Relaxed structures: Pnma LaGaO3(100) on Pm-3m SrTiO3(110)

1 cell of LaGaO3(100) on 2 of SrTiO3(110), with [001] along [1-10]; the film is strained by +0.4% and +0.1% in the plane and −0.1% along its normal. The learned potential PET-MAD placed the film on the substrate, for up to three pairs of terminations. DFT then relaxed up to 6 Å on each side of the interface, with the rest of the substrate held and the rest of the film rigid, and the same atoms of each slab alone.

The interface (14 Ga, 14 La, 84 O, 14 Sr and 14 Ti atoms), relaxed in r2SCAN+rVV10:
140
Lattice="0 5.5182 0 -7.804 0 0 0 0 51.2" pbc="T T F"
O -5.85 4.438 6.724
O -1.948 4.438 6.724
O -7.802 2.602 7.63
O -3.9 2.602 7.63
Sr -7.802 0.075 7.806
Sr -3.901 0.075 7.806
Ti -5.852 3.034 7.753
Ti -1.95 3.034 7.753
O -5.852 1.203 9.043
O -1.95 1.203 9.043
O -5.854 3.964 9.303
O -1.952 3.964 9.303
Ti -5.851 0.065 10.53
Ti -1.949 0.065 10.53
O -3.902 5.502 10.538
O 0 5.502 10.538
Sr -7.803 2.793 10.577
Sr -3.901 2.793 10.577
O -5.853 1.38 11.923
O -1.951 1.38 11.923
O -5.853 4.139 11.923
O -1.951 4.139 11.923
Sr -3.902 0 13.303
Sr 0 0 13.303
Ti -5.853 2.759 13.303
O -3.902 2.759 13.303
Ti -1.951 2.759 13.303
O 0 2.759 13.303
O -5.853 1.38 14.682
O -1.951 1.38 14.682
O -5.853 4.139 14.682
O -1.951 4.139 14.682
Ti -5.853 0 16.062
O -3.902 0 16.062
Ti -1.951 0 16.062
O 0 0 16.062
Sr -3.902 2.759 16.062
Sr 0 2.759 16.062
O -5.853 1.38 17.441
O -1.951 1.38 17.441
O -5.853 4.139 17.441
O -1.951 4.139 17.441
Sr -3.902 0 18.821
Sr 0 0 18.821
Ti -5.853 2.759 18.821
O -3.902 2.759 18.821
Ti -1.951 2.759 18.821
O 0 2.759 18.821
O -5.811 1.393 20.215
O -1.987 1.391 20.215
O -5.882 4.157 20.176
O -1.916 4.155 20.177
O -7.799 0.099 21.571
Sr -3.911 2.756 21.571
Sr -0.009 2.752 21.556
O -3.898 5.414 21.585
Ti -5.869 5.513 21.578
Ti -1.971 5.511 21.579
O -5.967 4.085 22.902
O -1.83 4.089 22.904
O -5.753 1.336 22.991
O -2.045 1.34 22.99
Ti -5.854 2.771 24.328
Ti -1.968 2.771 24.328
O -3.9 2.961 24.324
Sr -0.008 5.513 24.3
Sr -3.909 0.018 24.364
O -7.802 2.544 24.38
O -6.043 4.169 25.633
O -1.76 4.165 25.637
O -5.64 1.482 25.779
O -2.163 1.478 25.777
La -0.002 2.767 27.025
O -0.002 0.34 27.102
La -3.905 2.751 27.144
O -3.904 5.165 27.095
Ga -5.842 5.513 27.051
Ga -1.966 5.513 27.052
O -6.137 4.032 28.32
O -1.667 4.035 28.323
O -5.585 1.291 28.523
O -2.223 1.293 28.522
O -3.901 3.138 29.741
La -0.001 5.492 29.688
O -0.001 2.394 29.821
Ga -5.847 2.769 29.797
Ga -1.959 2.77 29.795
La -3.905 0.037 29.866
O -6.142 4.271 31.026
O -1.669 4.271 31.031
O -5.57 1.511 31.281
O -2.23 1.508 31.284
La -0.005 2.792 32.404
Ga -5.853 0.001 32.522
Ga -1.952 0.002 32.522
O -3.912 5.153 32.472
O -7.795 0.365 32.57
La -3.898 2.73 32.639
O -6.132 3.99 33.744
O -1.677 4.001 33.743
O -5.58 1.243 34.04
O -2.233 1.231 34.04
La -7.8 5.487 35.147
O -3.893 3.124 35.214
O -0.011 2.394 35.31
Ga -5.854 2.761 35.264
Ga -1.951 2.761 35.263
La -3.908 0.034 35.382
O -6.127 4.277 36.487
O -1.669 4.288 36.488
O -5.572 1.529 36.781
O -2.225 1.519 36.782
La -0.005 2.792 37.888
Ga -5.853 0.001 38.006
Ga -1.952 0.002 38.006
O -3.912 5.153 37.956
O -7.795 0.365 38.054
La -3.898 2.73 38.123
O -6.132 3.99 39.227
O -1.677 4.001 39.227
O -5.566 1.252 39.536
O -2.233 1.257 39.53
La -7.802 5.516 40.581
O -0.002 2.404 40.775
Ga -5.866 2.76 40.77
Ga -1.939 2.762 40.774
O -3.902 3.104 40.792
La -3.903 0.091 40.925
O -6.122 4.351 41.848
O -1.677 4.352 41.847
O -5.63 1.545 42.392
O -2.174 1.545 42.391
La -0.001 2.828 43.423
O -3.902 5.347 43.434
Ga -5.931 5.382 43.436
Ga -1.872 5.382 43.435
O -0.001 0.414 43.613
La -3.903 2.931 43.632
O -5.938 3.803 44.482
O -1.868 3.802 44.478

The strained slab of Pnma LaGaO3(100) alone (14 Ga, 14 La and 42 O atoms), relaxed in r2SCAN+rVV10:
70
Lattice="0 5.5182 0 -7.804 0 0 0 0 32" pbc="T T F"
O -5.772 1.722 6.8
O -2.038 1.724 6.801
La -0.002 2.625 7.617
O -3.904 5.133 7.671
Ga -5.784 0.146 7.833
Ga -2.026 0.147 7.834
O -0.004 0.171 7.821
La -3.905 2.715 7.843
O -6.069 3.98 8.852
O -1.74 3.979 8.854
O -5.595 1.172 9.43
O -2.217 1.171 9.431
La -0.003 5.454 10.342
O -0.004 2.431 10.459
Ga -5.847 2.765 10.499
Ga -1.963 2.766 10.495
O -3.904 3.117 10.48
La -3.907 0.002 10.684
O -6.135 4.291 11.696
O -1.679 4.291 11.701
O -5.601 1.558 12.067
O -2.202 1.556 12.069
La -0.007 2.792 13.13
Ga -5.854 0.002 13.248
Ga -1.953 0.003 13.249
O -3.914 5.153 13.198
O -7.796 0.366 13.296
La -3.9 2.731 13.366
O -6.134 3.991 14.47
O -1.679 4.002 14.47
O -5.582 1.243 14.767
O -2.234 1.232 14.767
O -3.894 3.125 15.94
La -7.801 5.488 15.873
O -0.012 2.394 16.037
Ga -5.856 2.762 15.99
Ga -1.952 2.761 15.989
La -3.909 0.035 16.108
O -6.129 4.277 17.213
O -1.671 4.289 17.214
O -5.574 1.53 17.508
O -2.227 1.519 17.509
La -0.007 2.792 18.614
Ga -5.854 0.002 18.732
Ga -1.953 0.003 18.733
O -3.914 5.153 18.682
O -7.796 0.366 18.78
La -3.9 2.731 18.85
O -6.134 3.991 19.954
O -1.679 4.002 19.953
O -5.568 1.253 20.262
O -2.235 1.257 20.257
La 0 5.517 21.307
O -0.003 2.404 21.502
Ga -5.868 2.761 21.497
Ga -1.94 2.762 21.5
O -3.903 3.104 21.519
La -3.904 0.091 21.652
O -6.123 4.351 22.574
O -1.679 4.353 22.574
O -5.632 1.545 23.118
O -2.176 1.546 23.118
La -0.002 2.828 24.15
O -3.903 5.348 24.16
Ga -5.933 5.383 24.163
Ga -1.874 5.383 24.162
O -0.003 0.415 24.34
La -3.904 2.932 24.359
O -5.94 3.803 25.208
O -1.869 3.802 25.205

The interface (14 Ga, 14 La, 84 O, 14 Sr and 14 Ti atoms), relaxed in r2SCAN+rVV10:
140
Lattice="0 5.5182 0 -7.804 0 0 0 0 51.2" pbc="T T F"
O -5.85 4.438 6.703
O -1.948 4.438 6.703
O -7.802 2.602 7.608
O -3.9 2.602 7.608
Ti -5.852 3.034 7.731
Ti -1.95 3.034 7.731
Sr -7.802 0.075 7.785
Sr -3.901 0.075 7.785
O -5.852 1.203 9.022
O -1.95 1.203 9.022
O -5.854 3.964 9.282
O -1.952 3.964 9.282
Ti -5.851 0.065 10.509
Ti -1.949 0.065 10.509
O -3.902 5.502 10.517
O 0 5.502 10.517
Sr -7.803 2.793 10.555
Sr -3.901 2.793 10.555
O -5.853 1.38 11.902
O -1.951 1.38 11.902
O -5.853 4.139 11.902
O -1.951 4.139 11.902
Sr -3.902 0 13.281
Sr 0 0 13.281
Ti -5.853 2.759 13.281
O -3.902 2.759 13.281
Ti -1.951 2.759 13.281
O 0 2.759 13.281
O -5.853 1.38 14.661
O -1.951 1.38 14.661
O -5.853 4.139 14.661
O -1.951 4.139 14.661
Ti -5.853 0 16.04
O -3.902 0 16.04
Ti -1.951 0 16.04
O 0 0 16.04
Sr -3.902 2.759 16.04
Sr 0 2.759 16.04
O -5.853 1.38 17.42
O -1.951 1.38 17.42
O -5.853 4.139 17.42
O -1.951 4.139 17.42
Sr -3.902 0 18.799
Sr 0 0 18.799
Ti -5.853 2.759 18.799
O -3.902 2.759 18.799
Ti -1.951 2.759 18.799
O 0 2.759 18.799
O -5.816 1.363 20.156
O -1.981 1.358 20.152
O -5.887 4.127 20.192
O -1.913 4.122 20.195
Sr -3.91 2.766 21.534
Sr -0.008 2.764 21.549
Ti -5.871 0.007 21.557
Ti -1.964 0.005 21.557
O -7.8 0.103 21.557
O -3.897 5.421 21.555
O -5.739 1.427 22.886
O -2.058 1.436 22.878
O -5.952 4.176 22.965
O -1.845 4.184 22.971
Sr -3.911 0.008 24.281
O -7.801 2.559 24.312
Ti -5.869 2.749 24.306
Ti -1.952 2.749 24.306
O -3.898 2.975 24.349
Sr -0.005 5.503 24.342
O -2.146 1.35 25.609
O -5.655 1.36 25.618
O -6.056 4.047 25.751
O -1.742 4.037 25.76
Ga -5.864 0.011 27.03
Ga -1.937 0.01 27.029
La -3.902 2.759 27.004
O -7.802 0.358 27.067
La 0 2.774 27.12
O -3.9 5.182 27.085
O -5.568 1.484 28.305
O -2.229 1.494 28.296
O -6.125 4.226 28.496
O -1.677 4.235 28.504
La -3.898 0.033 29.668
O -7.8 2.385 29.721
Ga -5.858 2.754 29.773
Ga -1.941 2.755 29.775
O -3.901 3.13 29.797
La -7.803 5.489 29.846
O -5.566 1.256 31.011
O -2.236 1.252 31.004
O -6.127 4.019 31.26
O -1.665 4.014 31.26
O -0.006 0.372 32.45
La -3.903 2.733 32.382
Ga -5.85 0.004 32.5
Ga -1.946 0.006 32.5
O -3.889 5.16 32.548
La -7.796 2.795 32.617
O -5.575 1.524 33.721
O -2.226 1.535 33.722
O -6.13 4.294 34.018
O -1.674 4.282 34.018
La -3.893 0.038 35.125
O -7.79 2.401 35.192
Ga -5.848 2.764 35.241
Ga -1.948 2.764 35.242
O -3.908 3.131 35.288
La -0.001 5.491 35.359
O -5.567 1.237 36.466
O -2.221 1.248 36.465
O -6.123 4.006 36.76
O -1.666 3.996 36.759
O -0.006 0.372 37.934
La -3.903 2.733 37.866
Ga -5.85 0.004 37.984
Ga -1.946 0.006 37.984
O -3.889 5.16 38.032
La -7.796 2.795 38.101
O -5.575 1.524 39.205
O -2.226 1.535 39.206
O -1.656 4.231 39.386
O -6.144 4.295 39.539
La -3.825 0.043 40.673
O -7.799 2.462 40.745
Ga -5.852 2.749 40.703
Ga -1.99 2.786 40.712
O -3.965 3.141 40.772
La -0.021 5.498 40.823
O -5.673 1.169 41.82
O -1.776 4.268 41.898
O -2.212 1.473 42.118
O -6.09 4.016 42.525
Ga -5.83 0.168 43.443
La -3.968 2.714 43.425
O -0.189 0.223 43.549
La -0.09 2.623 43.485
Ga -1.989 5.143 43.534
O -3.879 5.33 43.516
O -5.834 1.717 44.465
O -1.968 3.511 44.504

The strained slab of Pnma LaGaO3(100) alone (14 Ga, 14 La and 42 O atoms), relaxed in r2SCAN+rVV10:
70
Lattice="0 5.5182 0 -7.804 0 0 0 0 32" pbc="T T F"
O -1.937 1.837 6.765
O -5.85 3.744 6.807
La -3.8 2.812 7.745
O -7.743 0.188 7.763
Ga -1.89 0.24 7.786
La -7.714 2.729 7.77
Ga -5.816 5.31 7.833
O -3.793 5.305 7.77
O -5.622 1.526 8.794
O -1.714 4.009 8.921
O -2.068 1.193 9.387
O -5.994 4.366 9.475
O -7.752 2.437 10.464
Ga -5.833 2.748 10.507
Ga -1.901 2.74 10.496
O -3.875 3.047 10.465
La -3.852 5.511 10.469
La -0.009 5.514 10.555
O -5.58 1.192 11.672
O -1.696 4.147 11.848
O -2.227 1.397 11.9
O -6.07 3.93 12.099
La -3.902 2.735 13.128
Ga -5.848 0.006 13.246
Ga -1.945 0.007 13.246
O -0.005 0.374 13.196
O -3.887 5.161 13.294
La -7.795 2.796 13.364
O -5.574 1.526 14.467
O -2.225 1.536 14.468
O -6.129 4.295 14.765
O -1.673 4.284 14.765
La -3.892 0.039 15.871
O -7.789 2.402 15.938
Ga -5.847 2.766 15.987
Ga -1.946 2.765 15.988
O -3.907 3.133 16.034
La 0 5.492 16.106
O -5.566 1.238 17.212
O -2.22 1.25 17.211
O -6.122 4.008 17.507
O -1.665 3.997 17.505
La -3.902 2.735 18.612
Ga -5.848 0.006 18.73
Ga -1.945 0.007 18.73
O -0.005 0.374 18.68
La -7.795 2.796 18.848
O -3.887 5.161 18.778
O -5.574 1.526 19.951
O -2.225 1.536 19.952
O -1.655 4.232 20.133
O -6.143 4.296 20.286
La -3.824 0.045 21.419
Ga -5.851 2.75 21.449
O -7.798 2.463 21.491
Ga -1.989 2.787 21.458
O -3.964 3.143 21.519
La -0.019 5.499 21.569
O -5.671 1.171 22.567
O -1.775 4.269 22.644
O -2.21 1.475 22.865
O -6.089 4.017 23.271
Ga -5.829 0.169 24.19
La -0.089 2.624 24.232
La -3.966 2.715 24.171
O -0.187 0.224 24.296
Ga -1.987 5.144 24.28
O -3.878 5.331 24.262
O -5.833 1.718 25.211
O -1.967 3.513 25.251
